Relaxed structures: I4/mmm NbPd3(101) on P63/mcm Ti5Si3(10-11)

7 cells of NbPd3(101) on 2 of Ti5Si3(10-11), with [1-3-1] along [1-210]; the film is strained by +1.8% and −0.9% in the plane and −0.4% along its normal. The learned potential PET-MAD placed the film on the substrate, for up to three pairs of terminations. DFT then relaxed up to 6 Å on each side of the interface, with the rest of the substrate held and the rest of the film rigid, and the same atoms of each slab alone.

The interface (28 Nb, 84 Pd, 36 Si and 60 Ti atoms), relaxed in r2SCAN+rVV10:
208
Lattice="7.44 0 0 0 16.4391 0 0 0 38.4" pbc="T T F"
Ti 3.822 6.325 6.675
Ti 0.102 14.544 6.675
Si 5.296 4.081 6.827
Si 1.576 12.301 6.827
Si 6.769 0.535 7.01
Si 3.049 8.754 7.01
Ti 1.873 0.364 7.213
Ti 0.12 3.048 7.18
Ti 5.593 8.583 7.213
Ti 3.84 11.268 7.18
Si 1.449 5.218 7.433
Si 5.169 13.437 7.433
Ti 4.697 1.747 8.032
Ti 0.977 9.966 8.032
Ti 6.547 5.961 8.118
Ti 2.827 14.181 8.118
Si 2.264 2.45 8.578
Ti 3.659 4.687 8.629
Si 5.984 10.67 8.578
Ti 7.379 12.906 8.629
Ti 1.847 7.188 8.944
Ti 5.567 15.408 8.944
Si 4.495 7.132 9.04
Si 0.775 15.351 9.04
Ti 0.006 1.443 9.335
Si 5.996 3.623 9.306
Ti 3.726 9.662 9.335
Si 2.276 11.843 9.306
Ti 2.792 0.172 9.99
Ti 0.934 4.308 9.974
Ti 6.512 8.392 9.99
Ti 4.654 12.528 9.974
Si 5.184 0.898 10.555
Ti 3.745 3.089 10.625
Si 1.465 9.118 10.555
Ti 0.025 11.308 10.625
Ti 5.594 5.53 10.997
Si 2.925 5.567 10.97
Ti 1.874 13.75 10.997
Si 6.645 13.786 10.97
Ti 3.713 8.043 11.337
Ti 7.433 16.262 11.337
Si 1.47 2.001 11.394
Si 5.19 10.22 11.394
Ti 6.51 2.698 11.968
Ti 0.93 6.808 11.969
Ti 2.79 10.918 11.968
Ti 4.65 15.028 11.969
Si 5.978 7.53 12.529
Ti 3.711 1.484 12.612
Ti 7.429 9.727 12.633
Si 2.235 15.73 12.564
Ti 1.862 3.983 12.949
Si 4.508 3.957 13.019
Si 0.797 12.187 13.011
Ti 5.583 12.167 13.008
Ti 3.743 6.432 13.342
Si 5.968 0.401 13.353
Si 2.262 8.638 13.351
Ti 7.41 14.641 13.352
Ti 6.543 5.198 13.928
Ti 0.916 1.181 13.972
Ti 4.669 9.357 13.976
Ti 2.766 13.399 14.089
Si 1.454 5.923 14.566
Ti 0.011 8.068 14.568
Ti 3.699 16.268 14.593
Si 5.145 14.068 14.673
Ti 5.623 2.378 14.864
Si 3.003 2.464 14.9
Ti 1.88 10.607 14.921
Si 6.703 10.565 15.041
Si 1.428 15.283 15.418
Ti 3.642 4.927 15.481
Si 5.302 6.939 15.478
Ti 0.082 13.068 15.475
Ti 2.895 7.826 15.788
Ti 6.423 15.958 15.828
Ti 4.721 11.815 16.031
Ti 1.027 3.638 16.059
Si 6.012 4.374 16.437
Ti 1.937 0.95 16.656
Si 2.313 12.38 16.741
Si 4.477 0.78 16.786
Ti 0.177 6.468 16.843
Si 0.82 8.967 16.752
Ti 5.593 9.023 16.939
Ti 3.511 14.707 16.944
Ti 6.749 1.856 17.344
Si 6.03 13.804 17.445
Ti 4.009 3.139 17.488
Ti 7.272 11.314 17.595
Ti 2.882 10.015 17.708
Si 2.133 4.95 18.032
Ti 4.898 6.231 18.044
Ti 0.543 15.738 18.042
Nb 2.541 7.494 18.447
Nb 4.37 11.909 18.78
Nb 1.799 2.284 18.887
Nb 6.794 4.275 18.874
Nb 1.172 13.432 18.855
Nb 5.287 16.069 18.904
Nb 0.011 8.836 19.114
Pd 4.737 9.043 19.504
Pd 2.667 15.994 19.487
Pd 3.778 4.339 19.755
Pd 0.554 6.377 19.835
Pd 1.743 11.142 19.775
Pd 6.013 13.639 19.847
Pd 6.876 1.739 19.9
Pd 4.183 1.699 20.45
Pd 6.487 10.983 20.476
Pd 5.328 6.417 20.603
Pd 3.253 13.478 20.669
Pd 0.14 15.672 20.689
Pd 1.192 3.95 20.828
Pd 2.242 8.671 20.773
Pd 1.654 1.316 21.54
Pd 5.864 3.705 21.51
Pd 3.829 10.783 21.478
Pd 4.821 15.508 21.522
Pd 2.7 6.09 21.586
Pd 6.922 8.382 21.607
Pd 0.61 13.053 21.565
Nb 6.382 1.077 22.431
Nb 3.271 3.432 22.407
Nb 7.434 5.802 22.433
Nb 4.297 8.154 22.388
Nb 1.101 10.509 22.39
Nb 5.357 12.812 22.383
Nb 2.169 15.217 22.381
Pd 5.883 10.271 23.242
Pd 3.743 0.868 23.254
Pd 0.523 3.169 23.303
Pd 4.802 5.554 23.264
Pd 1.586 7.89 23.316
Pd 2.693 12.593 23.265
Pd 6.918 14.921 23.282
Pd 1.07 0.589 24.144
Pd 2.139 5.288 24.14
Pd 3.206 9.996 24.12
Pd 4.259 14.694 24.141
Pd 5.318 2.961 24.151
Pd 6.364 7.657 24.185
Pd 0.015 12.343 24.162
Pd 5.844 0.352 25.005
Pd 2.656 2.701 25.005
Pd 6.907 5.049 25.005
Pd 3.719 7.397 25.005
Pd 0.53 9.746 25.005
Pd 4.782 12.094 25.005
Pd 1.593 14.443 25.005
Nb 3.173 0.102 25.879
Nb 7.425 2.45 25.879
Nb 4.236 4.799 25.879
Nb 1.048 7.147 25.879
Nb 5.299 9.496 25.879
Nb 2.111 11.844 25.879
Nb 6.362 14.193 25.879
Pd 4.753 2.197 26.753
Pd 1.564 4.545 26.753
Pd 5.815 6.894 26.753
Pd 2.627 9.242 26.753
Pd 6.878 11.591 26.753
Pd 3.69 13.939 26.753
Pd 0.501 16.287 26.753
Pd 2.082 1.943 27.598
Pd 6.333 4.292 27.598
Pd 3.145 6.64 27.598
Pd 7.396 8.989 27.598
Pd 4.208 11.337 27.598
Pd 1.019 13.685 27.598
Pd 5.271 16.034 27.598
Pd 6.866 1.708 28.436
Pd 3.677 4.056 28.436
Pd 0.488 6.405 28.436
Pd 4.74 8.753 28.436
Pd 1.551 11.102 28.436
Pd 5.803 13.45 28.436
Pd 2.614 15.799 28.436
Nb 4.183 1.441 29.431
Nb 0.994 3.79 29.431
Nb 5.245 6.138 29.431
Nb 2.057 8.487 29.431
Nb 6.308 10.835 29.431
Nb 3.12 13.184 29.431
Nb 7.371 15.532 29.431
Pd 1.499 1.174 30.176
Pd 5.75 3.522 30.176
Pd 2.562 5.871 30.176
Pd 6.813 8.219 30.176
Pd 3.625 10.568 30.176
Pd 0.436 12.916 30.176
Pd 4.688 15.265 30.176
Pd 6.282 0.948 31.055
Pd 3.093 3.296 31.055
Pd 7.344 5.645 31.055
Pd 4.156 7.993 31.055
Pd 0.967 10.342 31.055
Pd 5.219 12.69 31.055
Pd 2.03 15.039 31.055
Pd 3.642 0.725 31.798
Pd 0.453 3.073 31.798
Pd 4.704 5.422 31.798
Pd 1.516 7.77 31.798
Pd 5.767 10.118 31.798
Pd 2.579 12.467 31.798
Pd 6.83 14.815 31.798

The strained slab of I4/mmm NbPd3(101) alone (28 Nb and 84 Pd atoms), relaxed in r2SCAN+rVV10:
112
Lattice="7.44 0 0 0 16.4391 0 0 0 25.92" pbc="T T F"
Nb 2.122 2.103 6.65
Nb 6.373 4.451 6.649
Nb 3.186 6.8 6.65
Nb 7.436 9.148 6.649
Nb 4.248 11.496 6.65
Nb 1.06 13.845 6.65
Nb 5.311 16.193 6.65
Pd 6.952 1.908 7.173
Pd 3.763 4.256 7.173
Pd 0.575 6.605 7.173
Pd 4.826 8.953 7.173
Pd 1.638 11.302 7.173
Pd 5.889 13.65 7.173
Pd 2.701 15.999 7.173
Pd 4.291 1.671 8.076
Pd 1.102 4.019 8.076
Pd 5.354 6.368 8.076
Pd 2.165 8.716 8.076
Pd 6.417 11.065 8.076
Pd 3.228 13.413 8.076
Pd 0.04 15.762 8.076
Pd 1.589 1.367 9.023
Pd 5.84 3.715 9.023
Pd 2.651 6.063 9.023
Pd 6.903 8.412 9.023
Pd 3.714 10.76 9.023
Pd 0.526 13.109 9.023
Pd 4.777 15.457 9.023
Nb 6.354 1.12 9.89
Nb 3.165 3.468 9.89
Nb 7.417 5.817 9.89
Nb 4.228 8.165 9.89
Nb 1.039 10.513 9.89
Nb 5.291 12.862 9.89
Nb 2.102 15.21 9.89
Pd 3.677 0.856 10.745
Pd 0.488 3.205 10.745
Pd 4.74 5.553 10.745
Pd 1.551 7.902 10.745
Pd 5.803 10.25 10.745
Pd 2.614 12.598 10.745
Pd 6.865 14.947 10.745
Pd 1.005 0.603 11.615
Pd 5.256 2.952 11.615
Pd 2.068 5.3 11.615
Pd 6.319 7.649 11.615
Pd 3.13 9.997 11.615
Pd 7.382 12.345 11.615
Pd 4.193 14.694 11.615
Pd 5.781 0.352 12.47
Pd 2.593 2.7 12.47
Pd 6.844 5.049 12.47
Pd 3.656 7.397 12.47
Pd 0.467 9.746 12.47
Pd 4.718 12.094 12.47
Pd 1.53 14.443 12.47
Nb 3.11 0.102 13.345
Nb 7.362 2.45 13.345
Nb 4.173 4.799 13.345
Nb 0.985 7.147 13.345
Nb 5.236 9.495 13.345
Nb 2.047 11.844 13.345
Nb 6.299 14.192 13.345
Pd 4.689 2.197 14.219
Pd 1.501 4.545 14.219
Pd 5.752 6.893 14.219
Pd 2.564 9.242 14.219
Pd 6.815 11.59 14.219
Pd 3.626 13.939 14.219
Pd 0.438 16.287 14.219
Pd 2.019 1.943 15.064
Pd 6.27 4.292 15.064
Pd 3.082 6.64 15.064
Pd 7.333 8.988 15.064
Pd 4.145 11.337 15.064
Pd 0.956 13.685 15.064
Pd 5.207 16.034 15.064
Pd 6.802 1.708 15.902
Pd 3.614 4.056 15.902
Pd 0.425 6.405 15.902
Pd 4.677 8.753 15.902
Pd 1.488 11.101 15.902
Pd 5.739 13.45 15.902
Pd 2.551 15.798 15.902
Nb 4.119 1.441 16.897
Nb 0.931 3.79 16.897
Nb 5.182 6.138 16.897
Nb 1.994 8.486 16.897
Nb 6.245 10.835 16.897
Nb 3.056 13.183 16.897
Nb 7.308 15.532 16.897
Pd 1.436 1.174 17.642
Pd 5.687 3.522 17.642
Pd 2.499 5.871 17.642
Pd 6.75 8.219 17.642
Pd 3.562 10.568 17.642
Pd 0.373 12.916 17.642
Pd 4.625 15.264 17.642
Pd 6.218 0.948 18.521
Pd 3.03 3.296 18.521
Pd 7.281 5.645 18.521
Pd 4.093 7.993 18.521
Pd 0.904 10.341 18.521
Pd 5.155 12.69 18.521
Pd 1.967 15.038 18.521
Pd 3.578 0.725 19.264
Pd 0.39 3.073 19.264
Pd 4.641 5.421 19.264
Pd 1.453 7.77 19.264
Pd 5.704 10.118 19.264
Pd 2.515 12.467 19.264
Pd 6.767 14.815 19.264

The interface (28 Nb, 84 Pd, 36 Si and 60 Ti atoms), relaxed in r2SCAN+rVV10:
208
Lattice="7.44 0 0 0 16.4391 0 0 0 38.4" pbc="T T F"
Ti 2.867 3.226 6.758
Ti 6.587 11.446 6.758
Ti 0.735 7.548 6.926
Ti 4.455 15.768 6.926
Ti 3.834 6.309 7.142
Ti 0.114 14.529 7.142
Si 5.199 4.103 7.166
Si 1.48 12.323 7.166
Si 6.68 0.494 7.466
Si 2.96 8.714 7.466
Ti 1.885 0.514 7.697
Ti 0.064 3.029 7.714
Ti 5.605 8.733 7.697
Ti 3.784 11.248 7.714
Si 1.495 5.2 7.829
Si 5.215 13.42 7.829
Ti 4.647 1.757 8.507
Ti 0.927 9.977 8.507
Ti 6.514 5.914 8.57
Ti 2.794 14.133 8.57
Si 2.248 2.502 9.144
Si 5.968 10.722 9.144
Ti 3.691 4.692 9.19
Ti 7.411 12.912 9.19
Ti 1.857 7.146 9.503
Si 4.511 7.136 9.519
Si 0.791 15.356 9.519
Ti 5.577 15.365 9.503
Ti 7.437 1.421 9.831
Ti 3.717 9.641 9.831
Si 5.991 3.591 9.878
Si 2.271 11.811 9.878
Ti 2.803 0.171 10.494
Ti 0.921 4.318 10.506
Ti 6.523 8.39 10.494
Ti 4.641 12.538 10.506
Si 5.186 0.901 11.072
Si 1.466 9.12 11.072
Ti 3.737 3.086 11.185
Ti 0.017 11.305 11.185
Ti 5.587 5.538 11.504
Si 2.917 5.552 11.508
Ti 1.867 13.757 11.504
Si 6.637 13.771 11.508
Ti 3.72 8.021 11.825
Ti 0 16.241 11.825
Si 1.459 1.98 11.923
Si 5.179 10.2 11.923
Ti 6.51 2.698 12.492
Ti 0.93 6.808 12.492
Ti 2.79 10.918 12.492
Ti 4.65 15.028 12.492
Si 5.959 7.529 12.944
Ti 0.02 9.702 13.113
Si 2.282 15.75 13.075
Ti 3.722 1.459 13.177
Ti 5.585 12.17 13.442
Ti 1.876 3.987 13.455
Si 0.795 12.202 13.5
Si 4.485 3.886 13.674
Ti 3.796 6.41 13.945
Si 2.268 8.576 13.92
Ti 0.049 14.667 13.864
Si 5.922 0.337 13.969
Ti 0.871 1.156 14.391
Ti 2.792 13.474 14.447
Ti 6.493 5.218 14.499
Ti 4.685 9.258 14.46
Si 1.48 5.975 15.019
Ti 7.325 7.991 14.959
Si 5.186 14.145 14.996
Ti 1.893 10.688 15.348
Si 2.872 2.423 15.402
Ti 3.61 16.301 15.395
Si 6.688 10.53 15.491
Ti 5.499 2.184 15.743
Ti 4.435 11.645 15.993
Ti 7.321 13.001 15.956
Ti 0.699 3.58 16.135
Si 5.187 6.98 16.101
Si 1.49 15.054 16.172
Ti 3.419 4.906 16.38
Ti 6.554 15.886 16.416
Ti 2.881 8.015 16.541
Si 0.671 9.085 16.89
Si 2.335 12.838 17.017
Ti 1.209 1.049 17.089
Ti 0.129 6.45 17.176
Si 5.941 4.281 17.304
Ti 5.618 9.116 17.521
Ti 4.598 14.07 17.527
Si 4.627 0.339 17.657
Ti 3.393 2.446 17.907
Si 5.986 12.018 17.962
Ti 0.921 11.142 18.153
Si 2.411 6.329 18.417
Nb 0.172 14.082 18.445
Nb 6.373 1.93 18.656
Nb 5.09 6.427 18.727
Nb 3.748 11.049 18.735
Nb 2.6 15.682 18.687
Nb 1.305 3.974 18.783
Nb 0.822 8.449 19.207
Pd 4.573 3.909 19.534
Pd 3.481 8.489 19.524
Pd 5.714 15.646 19.474
Pd 2.426 13.128 19.628
Pd 1.339 1.414 19.7
Pd 6.519 10.642 19.816
Pd 0.142 6.056 19.881
Pd 5.156 13.024 20.252
Pd 4.064 1.267 20.365
Pd 2.914 5.876 20.647
Pd 5.967 8.197 20.622
Pd 1.784 10.535 20.61
Pd 7.071 3.527 20.746
Pd 0.769 15.313 20.678
Pd 3.507 15.03 21.342
Pd 6.643 0.93 21.436
Pd 2.4 3.259 21.406
Pd 0.282 12.673 21.398
Pd 5.529 5.623 21.525
Pd 4.417 10.308 21.453
Pd 1.339 7.939 21.631
Nb 1.933 0.673 22.308
Nb 4.972 2.975 22.282
Nb 2.969 12.453 22.259
Nb 6.087 14.735 22.25
Nb 0.821 5.323 22.428
Nb 3.988 7.716 22.362
Nb 7.151 10.075 22.37
Pd 4.538 0.409 23.15
Pd 5.587 12.172 23.117
Pd 0.306 2.725 23.226
Pd 3.465 5.098 23.222
Pd 6.661 7.444 23.238
Pd 2.409 9.828 23.236
Pd 1.391 14.496 23.186
Pd 7.203 0.143 24.044
Pd 0.818 11.924 24.039
Pd 4.027 14.262 24.04
Pd 2.958 2.509 24.064
Pd 6.13 4.833 24.084
Pd 1.903 7.201 24.141
Pd 5.081 9.571 24.067
Pd 5.62 2.257 24.927
Pd 1.368 4.606 24.927
Pd 4.557 6.954 24.927
Pd 0.305 9.303 24.927
Pd 3.494 11.651 24.927
Pd 6.683 14 24.927
Pd 2.431 16.348 24.927
Nb 0.851 2.007 25.801
Nb 4.039 4.356 25.801
Nb 7.228 6.704 25.801
Nb 2.977 9.053 25.801
Nb 6.165 11.401 25.801
Nb 1.914 13.749 25.801
Nb 5.102 16.098 25.801
Pd 3.523 1.754 26.675
Pd 6.712 4.102 26.675
Pd 2.46 6.45 26.675
Pd 5.649 8.799 26.675
Pd 1.397 11.147 26.675
Pd 4.586 13.496 26.675
Pd 0.335 15.844 26.675
Pd 6.194 1.5 27.52
Pd 1.942 3.849 27.52
Pd 5.131 6.197 27.52
Pd 0.879 8.545 27.52
Pd 4.068 10.894 27.52
Pd 7.256 13.242 27.52
Pd 3.005 15.591 27.52
Pd 1.41 1.265 28.358
Pd 4.598 3.613 28.358
Pd 0.347 5.962 28.358
Pd 3.536 8.31 28.358
Pd 6.724 10.658 28.358
Pd 2.473 13.007 28.358
Pd 5.661 15.355 28.358
Nb 4.093 0.998 29.353
Nb 7.282 3.347 29.353
Nb 3.03 5.695 29.353
Nb 6.219 8.043 29.353
Nb 1.967 10.392 29.353
Nb 5.156 12.74 29.353
Nb 0.905 15.089 29.353
Pd 6.776 0.731 30.098
Pd 2.525 3.079 30.098
Pd 5.714 5.428 30.098
Pd 1.462 7.776 30.098
Pd 4.651 10.125 30.098
Pd 0.399 12.473 30.098
Pd 3.588 14.821 30.098
Pd 1.994 0.505 30.977
Pd 5.183 2.853 30.977
Pd 0.931 5.202 30.977
Pd 4.12 7.55 30.977
Pd 7.308 9.899 30.977
Pd 3.057 12.247 30.977
Pd 6.245 14.595 30.977
Pd 4.634 0.281 31.72
Pd 0.383 2.63 31.72
Pd 3.571 4.978 31.72
Pd 6.76 7.327 31.72
Pd 2.508 9.675 31.72
Pd 5.697 12.024 31.72
Pd 1.446 14.372 31.72

The interface (28 Nb, 84 Pd, 36 Si and 60 Ti atoms), relaxed in r2SCAN+rVV10:
208
Lattice="7.44 0 0 0 16.4391 0 0 0 38.4" pbc="T T F"
Ti 3.822 6.325 6.659
Ti 0.102 14.544 6.659
Si 5.296 4.081 6.811
Si 1.576 12.301 6.811
Si 6.769 0.535 6.994
Si 3.049 8.754 6.994
Ti 1.873 0.364 7.197
Ti 0.12 3.048 7.164
Ti 5.593 8.583 7.197
Ti 3.84 11.268 7.164
Si 1.449 5.218 7.417
Si 5.169 13.437 7.417
Ti 4.697 1.747 8.016
Ti 0.977 9.966 8.016
Ti 6.547 5.961 8.102
Ti 2.827 14.181 8.102
Si 2.264 2.45 8.562
Ti 3.659 4.687 8.614
Si 5.984 10.67 8.562
Ti 7.379 12.906 8.614
Ti 1.847 7.188 8.929
Ti 5.567 15.408 8.929
Si 4.495 7.132 9.024
Si 0.775 15.351 9.024
Ti 0.006 1.443 9.319
Si 5.996 3.623 9.29
Ti 3.726 9.662 9.319
Si 2.276 11.843 9.29
Ti 2.792 0.172 9.974
Ti 0.934 4.308 9.958
Ti 6.512 8.392 9.974
Ti 4.654 12.528 9.958
Si 5.184 0.898 10.539
Si 1.465 9.118 10.539
Ti 3.745 3.089 10.609
Ti 0.025 11.308 10.609
Ti 5.594 5.53 10.981
Si 2.925 5.567 10.954
Ti 1.874 13.75 10.981
Si 6.645 13.786 10.954
Ti 3.713 8.043 11.321
Ti 7.433 16.262 11.321
Si 1.47 2.001 11.378
Si 5.19 10.22 11.378
Ti 6.51 2.698 11.952
Ti 0.93 6.808 11.953
Ti 2.79 10.918 11.952
Ti 4.65 15.028 11.953
Si 2.264 15.749 12.548
Ti 3.703 1.501 12.644
Si 5.979 7.508 12.565
Ti 0 9.714 12.627
Si 0.807 12.188 12.93
Ti 1.874 3.947 12.998
Si 4.536 3.953 12.97
Ti 5.574 12.198 12.973
Ti 3.697 6.413 13.284
Ti 7.419 14.659 13.278
Si 5.965 0.409 13.377
Si 2.269 8.621 13.374
Ti 4.662 9.372 13.943
Ti 2.802 13.443 13.915
Ti 0.92 1.133 13.957
Ti 6.532 5.159 13.995
Si 1.469 5.904 14.614
Ti 0.031 8.116 14.625
Si 5.147 14.156 14.619
Ti 3.718 16.299 14.655
Ti 1.88 10.611 14.901
Si 2.928 2.326 15.041
Ti 5.589 2.352 14.967
Si 6.679 10.597 14.985
Ti 0.003 13.071 15.241
Ti 3.771 4.806 15.333
Si 5.185 7.044 15.282
Si 1.476 15.222 15.347
Ti 4.645 11.844 15.835
Ti 2.805 7.79 15.89
Ti 6.512 16.004 15.877
Ti 0.945 3.601 16.012
Si 2.262 12.603 16.4
Si 6.009 4.189 16.692
Ti 7.335 6.528 16.693
Ti 5.581 8.995 16.811
Ti 1.849 0.691 16.941
Ti 3.608 14.758 16.925
Si 4.443 0.791 16.955
Si 0.752 9.22 16.951
Si 5.879 13.685 17.151
Si 2.308 5.449 17.315
Ti 0 11.632 17.395
Ti 3.542 3.193 17.486
Ti 3.084 10.405 17.653
Ti 0.786 14.344 17.723
Ti 6.564 1.854 17.809
Ti 4.832 6.151 17.814
Pd 1.697 7.538 18.323
Pd 5.704 15.704 18.624
Nb 0.264 4.742 18.838
Pd 2.583 12.789 18.814
Pd 1.312 2.123 18.892
Pd 4.092 8.443 18.902
Pd 6.175 10.254 18.953
Pd 5.244 3.676 19.187
Nb 6.757 7.739 19.44
Nb 3.942 1.211 19.576
Nb 5.185 13.016 19.577
Nb 1.474 10.41 19.669
Nb 0.947 15.851 19.685
Nb 3.01 5.904 19.89
Pd 0.272 12.876 20.341
Pd 4.136 10.689 20.443
Pd 3.507 15.113 20.379
Pd 6.595 1.254 20.469
Pd 2.541 3.522 20.635
Pd 5.579 5.85 20.613
Pd 1.496 8.113 20.844
Pd 6.149 15.008 21.291
Pd 1.913 0.975 21.462
Pd 0.779 5.553 21.454
Pd 4.117 8.033 21.53
Pd 7.079 10.31 21.534
Pd 2.842 12.684 21.514
Pd 5.054 3.249 21.678
Pd 5.576 12.436 22.249
Pd 1.336 14.77 22.241
Pd 4.563 0.583 22.284
Pd 0.315 2.967 22.333
Pd 3.503 5.375 22.419
Pd 6.709 7.666 22.357
Pd 2.378 10.075 22.392
Nb 0.81 12.151 23.141
Nb 4.019 14.481 23.135
Nb 7.211 0.381 23.168
Nb 2.99 2.725 23.215
Nb 6.203 5.072 23.234
Nb 5.069 9.807 23.189
Nb 1.953 7.409 23.282
Pd 6.696 14.248 24.012
Pd 2.455 0.128 24.051
Pd 5.67 2.441 24.123
Pd 1.401 4.818 24.084
Pd 4.62 7.192 24.108
Pd 0.322 9.529 24.098
Pd 3.523 11.901 24.073
Pd 0.874 2.236 24.94
Pd 4.063 4.584 24.94
Pd 7.252 6.933 24.94
Pd 3 9.281 24.94
Pd 6.189 11.63 24.94
Pd 1.937 13.978 24.94
Pd 5.126 16.327 24.94
Pd 3.537 1.991 25.809
Pd 6.726 4.34 25.809
Pd 2.474 6.688 25.809
Pd 5.663 9.036 25.809
Pd 1.411 11.385 25.809
Pd 4.6 13.733 25.809
Pd 0.349 16.082 25.809
Nb 6.208 1.741 26.684
Nb 1.957 4.089 26.684
Nb 5.145 6.438 26.684
Nb 0.894 8.786 26.684
Nb 4.082 11.135 26.684
Nb 7.271 13.483 26.684
Nb 3.02 15.831 26.684
Pd 1.454 1.472 27.557
Pd 4.642 3.82 27.557
Pd 0.391 6.169 27.557
Pd 3.58 8.517 27.557
Pd 6.768 10.866 27.557
Pd 2.517 13.214 27.557
Pd 5.705 15.562 27.557
Pd 4.111 1.23 28.389
Pd 7.3 3.578 28.389
Pd 3.048 5.927 28.389
Pd 6.237 8.275 28.389
Pd 1.985 10.623 28.389
Pd 5.174 12.972 28.389
Pd 0.922 15.32 28.389
Pd 6.77 0.997 29.233
Pd 2.519 3.345 29.233
Pd 5.707 5.694 29.233
Pd 1.456 8.042 29.233
Pd 4.644 10.391 29.233
Pd 0.393 12.739 29.233
Pd 3.581 15.088 29.233
Nb 2.021 0.723 30.208
Nb 5.209 3.071 30.208
Nb 0.958 5.419 30.208
Nb 4.146 7.768 30.208
Nb 7.335 10.116 30.208
Nb 3.083 12.465 30.208
Nb 6.272 14.813 30.208
Pd 4.675 0.494 30.957
Pd 0.423 2.843 30.957
Pd 3.612 5.191 30.957
Pd 6.8 7.54 30.957
Pd 2.549 9.888 30.957
Pd 5.737 12.237 30.957
Pd 1.486 14.585 30.957
Pd 7.346 0.216 31.806
Pd 3.095 2.565 31.806
Pd 6.283 4.913 31.806
Pd 2.032 7.262 31.806
Pd 5.221 9.61 31.806
Pd 0.969 11.959 31.806
Pd 4.158 14.307 31.806

The strained slab of I4/mmm NbPd3(101) alone (28 Nb and 84 Pd atoms), relaxed in r2SCAN+rVV10:
112
Lattice="7.44 0 0 0 16.4391 0 0 0 25.92" pbc="T T F"
Pd 1.373 1.527 6.517
Pd 4.56 3.877 6.517
Pd 0.31 6.223 6.517
Pd 3.498 8.572 6.517
Pd 6.686 10.921 6.517
Pd 2.434 13.27 6.517
Pd 5.624 15.618 6.517
Nb 3.979 1.377 7.445
Nb 7.167 3.725 7.445
Nb 2.916 6.074 7.444
Nb 6.104 8.422 7.445
Nb 1.853 10.771 7.445
Nb 5.041 13.119 7.445
Nb 0.79 15.467 7.445
Pd 6.611 1.163 8.104
Pd 2.359 3.511 8.104
Pd 5.548 5.86 8.104
Pd 1.296 8.208 8.103
Pd 4.485 10.556 8.104
Pd 0.233 12.905 8.104
Pd 3.422 15.253 8.104
Pd 1.865 0.891 9.078
Pd 5.053 3.24 9.078
Pd 0.802 5.588 9.078
Pd 3.99 7.936 9.078
Pd 7.179 10.285 9.078
Pd 2.928 12.633 9.078
Pd 6.116 14.982 9.078
Pd 4.536 0.625 9.925
Pd 0.285 2.973 9.925
Pd 3.474 5.322 9.925
Pd 6.662 7.67 9.925
Pd 2.411 10.019 9.925
Pd 5.599 12.367 9.925
Pd 1.348 14.716 9.925
Nb 7.211 0.373 10.822
Nb 2.96 2.721 10.822
Nb 6.149 5.07 10.822
Nb 1.897 7.418 10.822
Nb 5.086 9.767 10.822
Nb 0.834 12.115 10.822
Nb 4.023 14.464 10.822
Pd 2.452 0.113 11.678
Pd 5.641 2.461 11.678
Pd 1.39 4.809 11.678
Pd 4.578 7.158 11.678
Pd 0.327 9.506 11.678
Pd 3.515 11.855 11.678
Pd 6.704 14.203 11.678
Pd 0.87 2.206 12.536
Pd 4.058 4.555 12.536
Pd 7.247 6.903 12.536
Pd 2.996 9.252 12.536
Pd 6.184 11.6 12.536
Pd 1.933 13.949 12.536
Pd 5.121 16.297 12.536
Pd 3.533 1.962 13.406
Pd 6.721 4.31 13.406
Pd 2.47 6.658 13.406
Pd 5.658 9.007 13.406
Pd 1.407 11.355 13.406
Pd 4.596 13.704 13.406
Pd 0.344 16.052 13.406
Nb 6.204 1.711 14.28
Nb 1.952 4.06 14.28
Nb 5.141 6.408 14.28
Nb 0.89 8.757 14.28
Nb 4.078 11.105 14.28
Nb 7.267 13.454 14.28
Nb 3.015 15.802 14.28
Pd 1.449 1.442 15.153
Pd 4.638 3.791 15.153
Pd 0.386 6.139 15.153
Pd 3.575 8.488 15.153
Pd 6.764 10.836 15.153
Pd 2.512 13.184 15.153
Pd 5.701 15.533 15.153
Pd 4.107 1.2 15.986
Pd 7.295 3.549 15.986
Pd 3.044 5.897 15.986
Pd 6.232 8.246 15.986
Pd 1.981 10.594 15.986
Pd 5.169 12.942 15.986
Pd 0.918 15.291 15.986
Pd 6.765 0.967 16.83
Pd 2.514 3.316 16.83
Pd 5.702 5.664 16.83
Pd 1.451 8.013 16.83
Pd 4.64 10.361 16.83
Pd 0.388 12.71 16.83
Pd 3.577 15.058 16.83
Nb 2.016 0.693 17.804
Nb 5.205 3.042 17.804
Nb 0.953 5.39 17.804
Nb 4.142 7.738 17.804
Nb 7.33 10.087 17.804
Nb 3.079 12.435 17.804
Nb 6.267 14.784 17.804
Pd 4.67 0.465 18.554
Pd 0.419 2.813 18.554
Pd 3.607 5.162 18.554
Pd 6.796 7.51 18.554
Pd 2.544 9.859 18.554
Pd 5.733 12.207 18.554
Pd 1.481 14.556 18.554
Pd 7.342 0.187 19.403
Pd 3.09 2.535 19.403
Pd 6.279 4.884 19.403
Pd 2.027 7.232 19.403
Pd 5.216 9.581 19.403
Pd 0.965 11.929 19.403
Pd 4.153 14.278 19.403
